Relaxed point defects in La2Mo2O9 (P1)

Each is one defect in a periodic cell, named by the atoms that it adds and removes. Nearby atoms may have rearranged, and its site needn't be the most stable one. Unless it was free, the lattice is the bulk crystal's, which may come from another functional.

Mo in place of one O atom (La8Mo9O35, charge +2), loosely relaxed in HSE06:
52
Lattice="-0.2969 -7.0054 -7.063 6.8238 -7.2536 0.1261 -7.2722 -7.1497 0.3874" pbc="T T T"
La -0.365 -14.303 -6.722
La -0.523 -7.603 -6.689
O 0.191 -18.476 -6.463
Mo -4.185 -15.834 -6.431
O 1.392 -9.239 -6.396
O 4.492 -12.885 -6.215
O 1.371 -15.798 -5.939
O -5.143 -14.01 -5.774
O -2.717 -8.513 -5.805
O -2.221 -12.974 -5.695
O -4.081 -11.231 -5.553
O -3.052 -15.812 -5.127
O -0.16 -5.907 -5.015
La 1.03 -10.735 -4.567
Mo 4.789 -12.415 -4.534
Mo -2.845 -11.915 -4.395
O 3.441 -11.242 -4.376
O 0.71 -13.183 -4.281
La -5.887 -10.229 -4.288
O -0.297 -8.593 -4.167
O -1.357 -11.027 -4.055
Mo -5.609 -13.356 -3.961
O 5.898 -11.116 -3.66
O -2.596 -6.419 -3.626
O -0.636 -15.483 -3.522
O -3.58 -13.285 -3.339
O -4.803 -8.187 -3.308
O -3.736 -10.673 -3.169
O 2.177 -9.154 -3.213
La 4.454 -9.282 -3.068
Mo 0.643 -14.397 -3.01
Mo 0.938 -7.774 -2.995
La -2.373 -8.755 -2.936
O 1.319 -4.833 -2.833
O 1.137 -11.484 -2.088
O -0.267 -6.78 -1.902
Mo -0.119 -4.435 -1.602
O -0.102 -2.693 -1.516
O -1.52 -12.138 -1.389
La 3.447 -5.427 -1.355
O 0.589 -13.995 -1.29
O -1.79 -4.796 -1.312
O -0.64 -9.416 -1.112
O 4.531 -7.83 -1.054
Mo -0.168 -11.128 -0.981
O 2.066 -7.377 -0.901
O 3.21 -10.149 -0.811
O -3.283 -7.75 -0.732
La -3.972 -5.46 -0.452
O -3.501 -10.34 -0.167
O 0.721 -4.91 -0.1
Mo 3.207 -8.678 0.073

Mo in place of one O atom (La8Mo9O35, charge +1, atomic moments summing to 0.9 μB), loosely relaxed in HSE06:
52
Lattice="-0.2969 -7.0054 -7.063 6.8238 -7.2536 0.1261 -7.2722 -7.1497 0.3874" pbc="T T T"
La 5.933 -14.308 -6.854
La -0.718 -14.103 -6.765
Mo -4.081 -15.899 -6.412
O -5.502 -14.667 -6.249
O 1.37 -16.38 -5.96
O 2.473 -10.035 -5.886
O 4.256 -12.58 -5.808
O 3.994 -15.544 -5.692
O -4.157 -12.276 -5.725
O -1.397 -12.156 -5.439
O -2.821 -15.384 -4.963
O -0.184 -5.964 -4.86
O -0.198 -8.688 -4.762
Mo -4.231 -13.953 -4.718
La -6.067 -10.961 -4.678
O 0.669 -13.551 -4.553
La 0.639 -11.071 -4.562
Mo -2.792 -11.928 -4.216
Mo 4.54 -12.249 -4.117
O -3.836 -10.404 -3.895
Mo 0.642 -7.367 -3.89
O -0.051 -16.073 -3.668
O 2.282 -8.209 -3.704
O 3.188 -11.271 -3.615
O 5.781 -11.014 -3.557
O -2.501 -6.421 -3.277
Mo 0.575 -14.561 -3.101
O -3.203 -13.308 -2.991
O -1.322 -10.984 -2.974
La 4.526 -8.846 -2.93
La -2.516 -8.807 -2.618
O 1.284 -4.486 -2.628
O -4.711 -7.479 -2.408
O 1.015 -11.858 -2.318
O 0.049 -7.211 -2.252
O -0.623 -14.132 -1.916
Mo 0.006 -4.024 -1.461
O -0.364 -2.319 -1.288
Mo -0.368 -11.306 -1.195
O -1.423 -5.01 -1.232
La 3.19 -5.339 -1.147
O 3.284 -9.987 -0.999
O 4.263 -7.56 -1.023
La -3.903 -5.388 -1.047
O -3.667 -9.914 -0.916
O -0.517 -9.617 -0.803
O -1.783 -12.17 -0.637
O -2.626 -7.536 -0.472
O 1.96 -7.159 -0.164
O 0.928 -4.539 -0.051
O 0.641 -12.01 0.169
Mo 3 -8.66 0.198

One La vacancy (La7Mo8O36, charge -3), loosely relaxed in r2SCAN:
51
Lattice="-0.2969 -7.0054 -7.063 6.8238 -7.2536 0.1261 -7.2722 -7.1497 0.3874" pbc="T T T"
Mo 2.789 -15.756 -6.758
Mo -4 -15.745 -6.535
O 1.298 -16.468 -5.963
O 2.166 -9.48 -5.838
O 3.094 -12.387 -5.703
O -3.889 -12.125 -5.632
O -2.559 -15.511 -5.433
O -3.03 -8.404 -5.445
O -1.324 -12.442 -5.27
O -1.539 -18.899 -5.04
La 0.855 -11.237 -4.781
O 1.074 -6.373 -4.823
O 0.769 -13.795 -4.694
La -6.024 -11.114 -4.701
Mo 4.313 -12.045 -4.425
O -0.168 -8.962 -4.337
Mo -2.733 -11.999 -4.215
O 3.325 -10.742 -3.676
O -3.764 -10.538 -3.68
Mo 0.864 -7.663 -3.678
O -0.113 -16.265 -3.611
O -2.539 -6.221 -3.5
Mo 0.594 -14.698 -3.178
O -1.31 -11.061 -3.186
O -3.18 -13.286 -3.107
O 2.396 -8.255 -3.065
O 5.703 -11.174 -2.951
La -2.363 -8.78 -2.857
La 4.772 -8.871 -2.671
O 1.397 -4.56 -2.593
O 1.088 -12.088 -2.501
O -4.651 -7.654 -2.531
O -0.075 -7.073 -2.312
O -0.683 -14.135 -2.131
Mo -0.069 -4.138 -1.523
Mo -0.235 -11.418 -1.301
O -0.329 -9.662 -1.139
La 3.151 -5.48 -1.097
O -0.212 -2.451 -1.116
La -3.765 -5.554 -1.04
O -2.444 -7.622 -0.85
O 3.476 -10.153 -0.78
O -3.568 -9.992 -0.777
O 4.247 -7.644 -0.847
O -1.409 -5.164 -0.81
O -1.737 -12.084 -0.736
O 1.903 -7.367 -0.259
O 0.999 -4.779 -0.058
O 0.856 -11.875 0.049
O -4.739 -7.336 0.22
La -0.396 -7.3 0.246

One La vacancy (La7Mo8O36, charge -1), loosely relaxed in r2SCAN:
51
Lattice="-0.2969 -7.0054 -7.063 6.8238 -7.2536 0.1261 -7.2722 -7.1497 0.3874" pbc="T T T"
O -1.101 -10.101 -6.676
Mo -4.087 -15.679 -6.442
O 3.127 -12.271 -5.985
O -4.003 -11.961 -5.607
O -2.498 -15.383 -5.447
O -3.346 -8.708 -5.37
O -1.484 -12.581 -5.329
O 2.486 -9.231 -5.269
La 0.584 -11.056 -5.069
O 5.586 -11.24 -4.881
O 0.901 -6.329 -4.756
O 0.946 -13.426 -4.729
O 0.332 -16.071 -4.515
Mo 4.133 -12.178 -4.53
La -6.026 -11.139 -4.505
O -0.237 -8.914 -4.275
Mo -2.795 -12.019 -4.209
O -2.37 -6.494 -3.969
Mo 0.715 -7.602 -3.579
Mo 0.657 -14.642 -3.509
La 4.398 -8.722 -3.523
O -1.435 -10.999 -3.379
O -3.927 -10.719 -3.365
O 3.247 -11.215 -3.344
O -3.293 -13.38 -3.193
La -2.509 -8.798 -2.89
O -0.85 -14.406 -2.674
O 2.234 -8.021 -2.75
O -4.741 -7.545 -2.582
O 1.082 -4.584 -2.536
O 5.99 -10.033 -2.35
O 0.807 -12.073 -2.349
O -0.333 -7.117 -2.277
La 2.994 -5.497 -1.276
Mo -0.216 -3.983 -1.329
Mo -0.367 -11.371 -1.166
O -0.615 -9.611 -1.177
O -1.603 -5.093 -1.2
La -4.019 -5.536 -0.982
O -1.88 -12.186 -0.883
O 4.388 -7.762 -0.913
O -2.685 -7.616 -0.786
O 3.127 -10.338 -0.652
O -3.914 -10.049 -0.498
O 0.887 -5.172 -0.118
O 0.497 -2.554 -0.099
O 1.819 -7.883 0.02
Mo 3.341 -8.775 0.118
La -0.52 -7.253 0.178
O 0.637 -11.706 0.265
O -4.955 -7.396 0.334

One La vacancy (La7Mo8O36, charge -2, atomic moments summing to 0.9 μB), loosely relaxed in r2SCAN:
51
Lattice="-0.2969 -7.0054 -7.063 6.8238 -7.2536 0.1261 -7.2722 -7.1497 0.3874" pbc="T T T"
Mo 2.809 -15.855 -6.714
Mo -3.97 -15.73 -6.484
O 1.28 -16.401 -5.96
O 2.203 -9.53 -5.849
O 3.084 -12.41 -5.724
O -3.898 -12.091 -5.627
O -2.936 -8.522 -5.477
O -2.551 -15.486 -5.354
O -1.335 -12.461 -5.259
O -1.548 -18.907 -5.045
La 0.839 -11.251 -4.768
O 1.095 -6.365 -4.791
O 0.785 -13.817 -4.717
La -6.039 -11.131 -4.679
Mo 4.301 -12.089 -4.445
O -0.171 -8.947 -4.335
Mo -2.746 -11.998 -4.208
O 3.309 -10.799 -3.665
Mo 0.875 -7.671 -3.666
O -0.092 -16.266 -3.621
O -3.76 -10.535 -3.645
O -2.514 -6.276 -3.534
Mo 0.582 -14.687 -3.177
O -1.301 -11.066 -3.174
O -3.221 -13.27 -3.098
O 2.399 -8.33 -3.109
O 5.682 -11.168 -2.967
La 4.752 -8.88 -2.838
La -2.344 -8.783 -2.827
O 1.372 -4.465 -2.584
O 1.06 -12.149 -2.494
O -4.673 -7.644 -2.503
O -0.037 -7.069 -2.283
O -0.756 -14.179 -2.171
Mo -0.122 -4.1 -1.523
Mo -0.229 -11.408 -1.301
O -0.328 -9.646 -1.148
La 3.149 -5.233 -1.118
O -0.319 -2.42 -1.115
La -3.781 -5.575 -1.034
O 4.112 -7.585 -0.862
O 3.5 -10.187 -0.766
O -3.51 -9.967 -0.759
O -2.415 -7.611 -0.795
O -1.43 -5.158 -0.814
O -1.709 -12.106 -0.722
O 2.069 -7.384 -0.363
O 0.972 -4.781 -0.07
O 0.879 -11.833 0.049
La -0.37 -7.266 0.216
O -4.723 -7.342 0.279

One La vacancy (La7Mo8O36, charge +1, atomic moments summing to 1.7 μB), loosely relaxed in r2SCAN:
51
Lattice="-0.2969 -7.0054 -7.063 6.8238 -7.2536 0.1261 -7.2722 -7.1497 0.3874" pbc="T T T"
Mo 2.754 -15.907 -6.608
Mo -4.06 -15.507 -6.482
O 1.285 -16.555 -5.888
O 3.057 -12.326 -5.816
O -3.993 -12.243 -5.656
O 2.111 -9.171 -5.719
O -2.646 -15.076 -5.376
O -2.964 -8.455 -5.388
O -1.623 -18.879 -5.259
La 1.01 -11.144 -5.012
O -1.281 -12.13 -4.857
O 0.749 -13.795 -4.835
O 1.026 -6.558 -4.846
La -6.249 -11.278 -4.654
Mo 4.299 -12.076 -4.547
Mo -2.926 -12.246 -4.253
O -0.259 -9.155 -4.05
O -0.307 -16.312 -3.781
O 3.408 -10.703 -3.819
Mo 0.857 -7.781 -3.616
O -2.617 -6.206 -3.56
O -3.492 -10.764 -3.475
Mo 0.56 -14.802 -3.383
O 5.78 -11.319 -3.125
O -3.267 -13.501 -3.022
La 4.733 -8.854 -2.979
O 2.364 -8.398 -2.997
La -2.43 -8.658 -2.83
O -4.699 -7.715 -2.701
O 1.474 -4.455 -2.685
O 1.097 -11.639 -2.605
O -0.613 -14.115 -2.323
O 0.009 -6.959 -2.298
Mo -0.078 -4.167 -1.651
O -1.668 -11.659 -1.631
Mo -0.032 -11.144 -1.302
La 3.244 -5.075 -1.265
O -0.181 -2.488 -1.308
La -3.728 -5.483 -1.168
O -0.185 -9.393 -1.106
O -2.456 -7.477 -0.864
O 3.643 -10.02 -0.824
O -1.426 -5.059 -0.774
O -3.552 -9.852 -0.618
O 2.612 -7.385 -0.369
O 5.47 -7.764 -0.306
O 5.627 -6.557 -0.273
O 1.028 -4.893 -0.205
O 0.782 -11.915 0.05
O -4.831 -7.229 0.052
La -0.363 -7.123 0.141

One La vacancy (La7Mo8O36, atomic moments summing to 0.9 μB), loosely relaxed in r2SCAN:
51
Lattice="-0.2969 -7.0054 -7.063 6.8238 -7.2536 0.1261 -7.2722 -7.1497 0.3874" pbc="T T T"
O 4.513 -15.058 -6.621
Mo -4.094 -15.717 -6.401
O 3.163 -12.524 -5.9
O 2.099 -9.509 -5.757
O -3.849 -12.168 -5.536
O 2.251 -16.321 -5.342
O -1.299 -12.367 -5.251
O -2.698 -15.422 -5.23
O -1.54 -18.759 -4.861
O 0.806 -13.791 -4.726
La -5.923 -11.171 -4.663
O 1.023 -6.378 -4.744
La 0.801 -11.228 -4.626
Mo 4.251 -12.254 -4.518
O -0.302 -8.932 -4.22
Mo -2.703 -12.073 -4.116
O -0.182 -16.366 -3.836
O 3.229 -11.024 -3.695
O -2.521 -6.529 -3.75
Mo 0.781 -7.654 -3.595
O -3.717 -10.695 -3.446
Mo 0.609 -14.832 -3.304
O -1.269 -11.125 -3.069
La 4.708 -8.911 -3.141
O 2.326 -8.332 -3.084
O -3.158 -13.392 -3.031
O -1.284 -4.175 -2.963
La -2.387 -8.829 -2.634
O 1.34 -4.431 -2.602
O -4.705 -7.714 -2.514
O -0.713 -14.269 -2.345
O 1.033 -12.088 -2.349
O -0.086 -6.995 -2.204
Mo -0.032 -4.064 -1.451
O -0.206 -2.367 -1.3
Mo -0.252 -11.355 -1.19
La 3.198 -5.243 -1.183
O -0.436 -9.586 -1.039
La -3.917 -5.578 -1.012
O 3.187 -10.132 -0.927
O 4.424 -7.602 -0.931
O -1.554 -4.949 -0.807
O -3.578 -9.98 -0.651
O -2.532 -7.558 -0.711
O -1.675 -12.169 -0.631
O 1.831 -7.566 -0.352
O 0.948 -4.767 -0.043
Mo 3.059 -8.751 0.136
O 0.909 -11.684 0.163
O -4.861 -7.358 0.316
La -0.516 -7.146 0.259

One La vacancy (La7Mo8O36, charge +3), loosely relaxed in r2SCAN:
51
Lattice="-0.2969 -7.0054 -7.063 6.8238 -7.2536 0.1261 -7.2722 -7.1497 0.3874" pbc="T T T"
La -0.306 -7.068 -7.004
Mo 3.242 -15.647 -6.764
La -0.747 -14.203 -6.756
O 1.636 -14.98 -6.575
O 0.666 -18.943 -6.477
O 1.889 -9.372 -6.187
O 3.083 -12.469 -5.762
O -4.319 -12.366 -5.554
O -5.386 -11.369 -5.632
O -2.481 -8.217 -5.502
O -2.962 -15.25 -5.375
O -1.616 -12.16 -5.365
O 5.741 -12.461 -5.278
La 0.961 -11.151 -4.907
O 1.079 -6.7 -4.93
O 0.578 -13.461 -4.518
Mo 4.267 -12.15 -4.429
O -0.435 -16.034 -4.28
Mo -2.938 -11.937 -4.208
O 3.363 -10.593 -4.017
O -3.673 -10.397 -3.963
O -0.065 -9.077 -4.023
Mo 0.901 -7.665 -3.496
Mo 0.534 -14.855 -3.412
La 4.685 -8.728 -3.27
O 3.91 -13.382 -3.203
O -3.202 -13.17 -2.971
O -1.456 -11.091 -2.986
O -4.716 -8.112 -2.983
O 5.579 -11.151 -2.883
La -2.383 -8.583 -2.899
O 2.43 -8.127 -2.752
O 1.478 -4.329 -2.499
O -0.136 -6.913 -2.281
O 1.089 -11.723 -2.125
O -0.523 -14.487 -2.036
Mo -0.034 -4.048 -1.612
Mo -0.481 -11.178 -1.484
La -3.69 -5.416 -1.123
La 3.21 -5.224 -1.09
O -0.109 -2.425 -0.971
O -0.449 -9.529 -0.917
O 4.412 -7.617 -0.913
O -3.351 -9.998 -0.761
O -2.567 -7.493 -0.814
O -1.368 -5.112 -0.773
O -1.381 -12.321 -0.477
O 3.46 -10.283 -0.308
O -5.005 -7.329 -0.205
O 0.938 -5.011 -0.114
Mo -3.822 -8.645 0.364

One La vacancy (La7Mo8O36, charge +2, atomic moments summing to 0.9 μB), loosely relaxed in r2SCAN:
51
Lattice="-0.2969 -7.0054 -7.063 6.8238 -7.2536 0.1261 -7.2722 -7.1497 0.3874" pbc="T T T"
La -0.324 -7.1 -7.003
Mo 3.235 -15.633 -6.796
La -0.738 -14.135 -6.776
O 1.632 -14.966 -6.599
O 0.629 -18.865 -6.36
O 1.879 -9.326 -6.206
O 3.166 -12.46 -5.799
O -4.209 -12.34 -5.643
O -5.395 -11.356 -5.552
O -2.49 -8.224 -5.527
O -2.975 -15.207 -5.387
O 5.806 -12.452 -5.25
O -1.496 -12.203 -5.223
La 0.994 -11.169 -4.968
O 1.092 -6.741 -4.934
O 0.715 -13.479 -4.475
Mo 4.311 -12.131 -4.442
O -0.427 -16.013 -4.313
Mo -2.938 -11.967 -4.237
O 3.353 -10.583 -4.06
O -3.655 -10.415 -3.966
O -0.07 -9.122 -4.041
Mo 0.893 -7.709 -3.51
Mo 0.56 -14.877 -3.407
La 4.669 -8.725 -3.305
O 3.942 -13.388 -3.243
O -3.241 -13.174 -2.987
O -1.511 -11.071 -2.909
O 5.549 -11.05 -2.907
La -2.375 -8.6 -2.896
O -4.714 -8.171 -2.943
O 2.414 -8.168 -2.748
O 1.374 -4.386 -2.504
O -0.157 -6.966 -2.301
O 1.066 -11.725 -2.086
O -0.527 -14.509 -2.045
Mo -0.133 -4.075 -1.589
Mo -0.5 -11.174 -1.447
La -3.676 -5.393 -1.181
La 3.148 -5.18 -1.127
O -0.449 -9.529 -0.862
O 4.414 -7.618 -0.943
O -0.166 -2.462 -0.889
O -3.377 -9.968 -0.769
O -2.576 -7.491 -0.835
O -1.401 -5.144 -0.786
O -1.37 -12.333 -0.435
O 3.431 -10.268 -0.338
O -5.027 -7.278 -0.211
O 1.008 -5.032 -0.084
Mo -3.834 -8.593 0.345

One La vacancy (La7Mo8O36, charge +1, atomic moments summing to 1.7 μB), loosely relaxed in HSE06:
51
Lattice="-0.2969 -7.0054 -7.063 6.8238 -7.2536 0.1261 -7.2722 -7.1497 0.3874" pbc="T T T"
O 6.111 -13.776 -6.584
Mo -4.139 -15.507 -6.544
O -0.658 -7.712 -6.521
O 2.975 -12.379 -5.889
O 2.204 -9.349 -5.781
O -2.717 -15.082 -5.494
O -4.14 -12.04 -5.485
O -1.885 -18.336 -5.286
O 3.345 -15.827 -5.198
O -1.379 -12.311 -5.052
La 0.947 -11.201 -4.963
O 0.699 -13.741 -4.887
Mo 4.229 -12.058 -4.665
O 1.186 -6.672 -4.664
La -6.491 -11.49 -4.623
Mo -2.932 -12.285 -4.242
O -0.308 -9.15 -4.113
O -2.066 -6.324 -4.15
O 0.73 -16.432 -4.039
Mo 0.731 -14.787 -3.493
O 3.173 -11.191 -3.517
Mo 0.809 -7.89 -3.51
O 5.773 -11.139 -3.192
O -3.005 -10.882 -3.216
O -3.354 -13.55 -3.093
O 2.246 -8.634 -2.883
La -2.536 -8.512 -2.887
La 4.602 -8.874 -2.791
O 1.39 -4.443 -2.705
O -0.742 -14.58 -2.606
O 2.2 -14.386 -2.585
O 0.595 -11.706 -2.567
O -0.039 -7.068 -2.226
Mo -0.144 -4.102 -1.657
La 3.197 -5.009 -1.298
O -0.338 -2.457 -1.269
O -0.803 -9.515 -1.241
Mo -0.301 -11.181 -1.148
La -3.906 -5.356 -1.079
O -1.692 -12.176 -1.005
O -1.52 -5.017 -0.959
O -2.644 -7.355 -0.912
O -3.712 -9.744 -0.793
O 3.913 -7.479 -0.784
O 3.506 -10.155 -0.732
O 0.927 -4.836 -0.232
O 0.875 -11.503 0.141
O 1.412 -8.439 0.137
Mo 3.112 -8.716 0.214
O -4.933 -7.205 0.173
La -0.615 -7.086 0.162

One La vacancy (La7Mo8O36, charge -1), loosely relaxed in HSE06:
51
Lattice="-0.2969 -7.0054 -7.063 6.8238 -7.2536 0.1261 -7.2722 -7.1497 0.3874" pbc="T T T"
O -5.21 -14.413 -6.703
O -1.069 -10.097 -6.696
Mo -4.059 -15.684 -6.436
O 3.136 -12.289 -5.981
O -4.018 -11.961 -5.591
O -2.487 -15.379 -5.442
O -3.338 -8.693 -5.408
O -1.52 -12.56 -5.338
O 2.534 -9.275 -5.304
La 0.558 -11.069 -5.085
O 5.579 -11.258 -4.88
O 0.895 -13.432 -4.712
O 0.842 -6.328 -4.748
O 0.385 -16.085 -4.472
Mo 4.139 -12.193 -4.537
La -6.027 -11.155 -4.496
O -0.21 -8.914 -4.271
Mo -2.804 -12.003 -4.211
O -2.35 -6.504 -4.003
Mo 0.697 -7.593 -3.578
Mo 0.656 -14.646 -3.498
La 4.391 -8.714 -3.538
O -1.455 -10.985 -3.399
O -3.928 -10.704 -3.39
O 3.269 -11.256 -3.347
O -3.274 -13.356 -3.198
La -2.519 -8.797 -2.873
O 2.228 -7.99 -2.8
O -0.842 -14.45 -2.67
O -4.735 -7.514 -2.588
O 1.086 -4.585 -2.525
O 0.793 -12.059 -2.315
O 5.985 -10.048 -2.335
O -0.334 -7.13 -2.272
La 3 -5.483 -1.258
Mo -0.216 -3.985 -1.338
O -0.625 -9.626 -1.162
O -1.591 -5.08 -1.203
Mo -0.366 -11.365 -1.145
O -1.866 -12.184 -0.884
O 4.342 -7.761 -0.921
La -4.019 -5.538 -0.944
O -2.661 -7.605 -0.786
O 3.093 -10.329 -0.647
O -3.861 -10.025 -0.506
O 0.881 -5.178 -0.122
O 0.515 -2.585 -0.109
O 1.799 -7.888 0.026
Mo 3.31 -8.775 0.109
La -0.529 -7.231 0.176
O 0.618 -11.702 0.281

One La vacancy (La7Mo8O36, charge -2, atomic moments summing to 0.9 μB), loosely relaxed in HSE06:
51
Lattice="-0.2969 -7.0054 -7.063 6.8238 -7.2536 0.1261 -7.2722 -7.1497 0.3874" pbc="T T T"
Mo 2.777 -15.859 -6.729
Mo -3.95 -15.75 -6.486
O 1.294 -16.441 -5.957
O 2.235 -9.572 -5.893
O 3.074 -12.41 -5.698
O -3.903 -12.057 -5.613
O -2.958 -8.504 -5.526
O -2.55 -15.506 -5.367
O -1.356 -12.439 -5.264
O -1.571 -18.876 -5.029
La 0.828 -11.268 -4.778
O 1.018 -6.365 -4.786
O 0.731 -13.829 -4.697
La -6.042 -11.142 -4.666
Mo 4.296 -12.085 -4.442
O -0.138 -8.966 -4.336
Mo -2.742 -11.969 -4.208
O 3.325 -10.795 -3.671
Mo 0.868 -7.672 -3.672
O -0.049 -16.269 -3.594
O -3.759 -10.528 -3.635
O -2.496 -6.255 -3.546
Mo 0.586 -14.694 -3.169
O -1.314 -11.058 -3.181
O 2.412 -8.285 -3.176
O -3.214 -13.236 -3.121
O 5.696 -11.153 -2.964
La 4.737 -8.894 -2.835
La -2.353 -8.798 -2.802
O 1.364 -4.474 -2.562
O 1.038 -12.138 -2.49
O -4.675 -7.598 -2.505
O -0.032 -7.122 -2.279
O -0.74 -14.209 -2.167
Mo -0.131 -4.108 -1.527
Mo -0.234 -11.426 -1.286
O -0.341 -9.683 -1.14
La 3.144 -5.236 -1.092
O -0.306 -2.452 -1.098
La -3.788 -5.583 -1.003
O 4.11 -7.563 -0.888
O 3.494 -10.16 -0.794
O -3.494 -9.949 -0.778
O -2.416 -7.605 -0.789
O -1.436 -5.151 -0.843
O -1.715 -12.109 -0.746
O 2.086 -7.388 -0.367
O 0.954 -4.804 -0.072
O 0.853 -11.86 0.051
La -0.375 -7.21 0.207
O -4.694 -7.371 0.313

One La vacancy (La7Mo8O36, charge -3), loosely relaxed in HSE06:
51
Lattice="-0.2969 -7.0054 -7.063 6.8238 -7.2536 0.1261 -7.2722 -7.1497 0.3874" pbc="T T T"
Mo 2.769 -15.764 -6.762
Mo -3.979 -15.758 -6.539
O 1.317 -16.49 -5.966
O 2.207 -9.504 -5.865
O 3.093 -12.375 -5.679
O -3.885 -12.107 -5.619
O -2.546 -15.506 -5.47
O -3.037 -8.401 -5.486
O -1.337 -12.413 -5.264
O -1.55 -18.866 -5.012
La 0.854 -11.249 -4.787
O 1.028 -6.373 -4.812
O 0.715 -13.807 -4.676
La -6.019 -11.125 -4.708
Mo 4.311 -12.032 -4.416
O -0.136 -8.972 -4.337
Mo -2.733 -11.979 -4.212
O 3.341 -10.74 -3.67
O -3.752 -10.531 -3.68
Mo 0.866 -7.664 -3.68
O -0.071 -16.276 -3.596
O -2.528 -6.202 -3.515
Mo 0.596 -14.713 -3.18
O -1.314 -11.054 -3.178
O -3.172 -13.253 -3.119
O 2.402 -8.226 -3.11
O 5.709 -11.169 -2.933
La -2.367 -8.786 -2.84
La 4.764 -8.885 -2.645
O -4.653 -7.622 -2.552
O 1.388 -4.56 -2.574
O 1.066 -12.082 -2.498
O -0.069 -7.116 -2.313
O -0.664 -14.176 -2.129
Mo -0.072 -4.144 -1.525
Mo -0.243 -11.429 -1.291
O -0.339 -9.69 -1.127
La 3.146 -5.493 -1.069
O -0.209 -2.481 -1.096
La -3.766 -5.563 -1.028
O -2.443 -7.611 -0.866
O 4.213 -7.646 -0.864
O 3.483 -10.135 -0.79
O -3.551 -9.971 -0.789
O -1.405 -5.161 -0.827
O -1.733 -12.092 -0.749
O 1.891 -7.371 -0.232
O 0.988 -4.793 -0.059
O 0.844 -11.891 0.041
O -4.71 -7.361 0.234
La -0.414 -7.248 0.231

One La vacancy (La7Mo8O36, atomic moments summing to 0.9 μB), loosely relaxed in HSE06:
51
Lattice="-0.2969 -7.0054 -7.063 6.8238 -7.2536 0.1261 -7.2722 -7.1497 0.3874" pbc="T T T"
La -0.812 -14.132 -6.797
O 4.47 -15.053 -6.69
Mo -4.084 -15.729 -6.399
O 3.174 -12.521 -5.898
O 2.134 -9.533 -5.778
O -3.836 -12.164 -5.519
O 2.258 -16.352 -5.382
O -2.69 -15.444 -5.242
O -1.3 -12.364 -5.227
O -1.548 -18.756 -4.837
O 0.774 -13.819 -4.703
La -5.913 -11.183 -4.656
O 0.975 -6.366 -4.724
La 0.798 -11.237 -4.61
Mo 4.257 -12.253 -4.527
O -0.267 -8.941 -4.222
Mo -2.698 -12.056 -4.11
O -0.15 -16.381 -3.805
O -2.484 -6.522 -3.784
O 3.239 -11.035 -3.709
Mo 0.777 -7.653 -3.598
O -3.71 -10.693 -3.445
Mo 0.604 -14.846 -3.287
La 4.687 -8.907 -3.154
O -1.271 -11.106 -3.065
O 2.333 -8.298 -3.126
O -3.143 -13.367 -3.044
O -1.285 -4.147 -2.94
La -2.38 -8.829 -2.632
O 1.322 -4.433 -2.58
O -4.706 -7.687 -2.518
O -0.711 -14.303 -2.337
O 1.024 -12.066 -2.343
O -0.078 -7.036 -2.203
Mo -0.023 -4.064 -1.424
Mo -0.25 -11.348 -1.185
La 3.206 -5.219 -1.175
O -0.174 -2.39 -1.243
O 3.161 -10.11 -0.961
O -0.453 -9.607 -1.022
O 4.371 -7.6 -0.965
La -3.92 -5.576 -0.99
O -1.553 -4.943 -0.865
O -3.561 -9.969 -0.653
O -2.523 -7.553 -0.711
O -1.668 -12.154 -0.648
O 1.805 -7.579 -0.327
O 0.942 -4.773 -0.03
Mo 3.032 -8.76 0.114
O 0.895 -11.688 0.162
O -4.829 -7.377 0.333

O in place of one Mo atom (La8Mo7O37), loosely relaxed in r2SCAN:
52
Lattice="-0.2969 -7.0054 -7.063 6.8238 -7.2536 0.1261 -7.2722 -7.1497 0.3874" pbc="T T T"
Mo 3.042 -15.846 -6.756
La 6.339 -14.357 -6.848
La -0.663 -14.231 -6.655
Mo -4.187 -15.687 -6.583
O 1.802 -9.306 -5.984
O 1.941 -16.8 -5.768
O -2.441 -8.274 -5.699
O 3.025 -12.459 -5.614
O -3.979 -12.274 -5.49
O 5.708 -12.292 -5.403
O -2.986 -15.332 -5.316
O -1.324 -12.153 -5.236
O 0.974 -6.473 -4.874
La 0.91 -11.232 -4.779
O -0.606 -16.069 -4.46
La -6.157 -11.031 -4.531
O 0.516 -13.704 -4.411
Mo 4.262 -12.117 -4.366
Mo -2.786 -11.967 -4.191
O -0.115 -8.991 -4.089
O 1.311 -14.657 -3.884
O 3.503 -10.567 -3.91
O -3.647 -10.481 -3.611
Mo 0.892 -7.626 -3.535
O 0.313 -15.869 -3.409
O -2.82 -6.122 -3.258
O -3.063 -13.273 -3.051
O 5.89 -11.115 -3.07
La 4.855 -8.716 -3.02
O 2.46 -8.099 -2.959
O -1.257 -11.092 -2.859
La -2.238 -8.788 -2.631
O 1.466 -4.609 -2.571
O 1.366 -11.503 -2.354
O -0.076 -7.03 -2.192
O -0.695 -13.371 -1.55
Mo -0.028 -4.124 -1.524
Mo -0.103 -11.289 -1.328
La 3.158 -5.607 -1.087
O -0.091 -2.418 -1.069
O 4.514 -7.626 -0.954
O 3.676 -10.099 -0.935
O -0.369 -9.573 -0.887
La -3.776 -5.366 -0.922
O -1.395 -5.07 -0.854
O -1.577 -12.53 -0.695
O -2.548 -7.536 -0.736
O -3.459 -10.044 -0.627
O -5.037 -7.382 -0.181
O 2.056 -7.546 -0.086
O 1.005 -4.89 -0.073
O 0.749 -11.901 0.176
